Crystal record: Cs2AgCoI6 (P-3m1)

This crystal was modelled from Rb2AgCoCl6 (P-3m1; itself a constructed crystal) by replacing Rb by Cs, then replacing Cl by I.

VASP relaxed the cell in HSE06, with PBE PAW potentials (Co, Ag, I_GW, Cs_sv), a 450 eV cutoff, Gaussian smearing of 0.02 eV, 25% exact exchange screened at 0.2 1/Å, and energies, forces and stresses corrected to twice the k-points along each axis by r2SCAN's change. A copy was also relaxed with r2SCAN (VASP).

Computing times, on virtual CPUs of a shared Intel Xeon server
Method | k-points | One run
HSE06 (VASP) | 3×3×3 | not given
r2SCAN (VASP) | 5×5×4 | not given
rSCAN (GPAW) | 5×5×4 | 10 min on 4 CPUs
mTASK (VASP) | 5×5×4 | not given
M08-SO (VASP) | 3×3×2 | not given
One run is the wall time to compute the 10-atom cell from scratch, at fixed geometry with those k-points, plus any analysis of its bands, orbitals and charges, which differs between methods. Semilocal runs correct the energies, forces and stresses of HSE06 (VASP) for a coarse k-mesh, and a single run's time leaves them out.

The properties listed below are for a state with no moment on Co. Spin-orbit coupling is left out of the properties listed below, though the crystal holds I. The formation energy's elemental references include the I2 molecule. The HSE06 k-mesh is coarse, which can put its gap about 0.05 eV off.

The crystal is trigonal (P-3m1). Its primitive cell in POSCAR format:
Cs2AgCoI6
1.0
8.145 0 0
-4.0725 7.0538 0
0 0 7.369
I Co Cs Ag
6 1 2 1
Direct
0.1526 0.8474 0.7087
0.8474 0.1526 0.2913
0.1526 0.3052 0.7087
0.8474 0.6948 0.2913
0.6948 0.8474 0.7087
0.3052 0.1526 0.2913
0 0 0.5
0.3333 0.6667 0.2919
0.6667 0.3333 0.7081
0 0 0

At 0 K, the machine-learned potential SevenNet-l3i5+D3(BJ) finds no imaginary vibration in a supercell of 80 atoms.

Band gap (eV): HSE06 gives 1.66, r2SCAN gives 0.66
Formation energy (eV/atom): HSE06 gives −0.907, r2SCAN gives −0.963
Volume per atom (Å³): HSE06 gives 42.34, r2SCAN gives 40.41

In HSE06 the gap is indirect. M08-SO typically makes a semiconductor's gap 1.7 eV too wide. The hybrid M08-SO in the program VASP disagrees on the band gap, giving 3.99 eV. Local-orbital PBEsol in the program SIESTA disagrees on the volume per atom, giving 37.22 Å³. PBEsol+DMFT in the program w2dynamics has no result, as it moved more charge than its fixed density allows.